Relaxed crystal structures

NaCuO2 (Fd-3m), relaxed in r2SCAN+U:
{"group": "Fd-3m", "origin": 2, "cell": {"a": 8.598}, "sites": [["Na", "16c", 0, 0, 0], ["Cu", "16d", 0.5, 0.5, 0.5], ["O", "32e", 0.2651, 0.2651, 0.2651]]}

NaCuO2 (Fd-3m), relaxed in HSE06:
{"group": "Fd-3m", "origin": 2, "cell": {"a": 8.578}, "sites": [["Na", "16c", 0, 0, 0], ["Cu", "16d", 0.5, 0.5, 0.5], ["O", "32e", 0.2659, 0.2659, 0.2659]]}

Cu2GaO4 (Imma), relaxed in r2SCAN+U:
{"group": "Imma", "cell": {"a": 5.755, "b": 5.695, "c": 8.658}, "sites": [["Cu", "4a", 0, 0, 0], ["Cu", "4d", 0.25, 0.25, 0.75], ["Ga", "4e", 0, 0.25, 0.391], ["O", "8h", 0, 0.9888, 0.2613], ["O", "8i", 0.235, 0.25, 0.9832]]}

KCuO2 (Fd-3m), relaxed in r2SCAN+U:
{"group": "Fd-3m", "origin": 2, "cell": {"a": 9.167}, "sites": [["K", "16c", 0, 0, 0], ["Cu", "16d", 0.5, 0.5, 0.5], ["O", "32e", 0.2742, 0.2742, 0.2742]]}
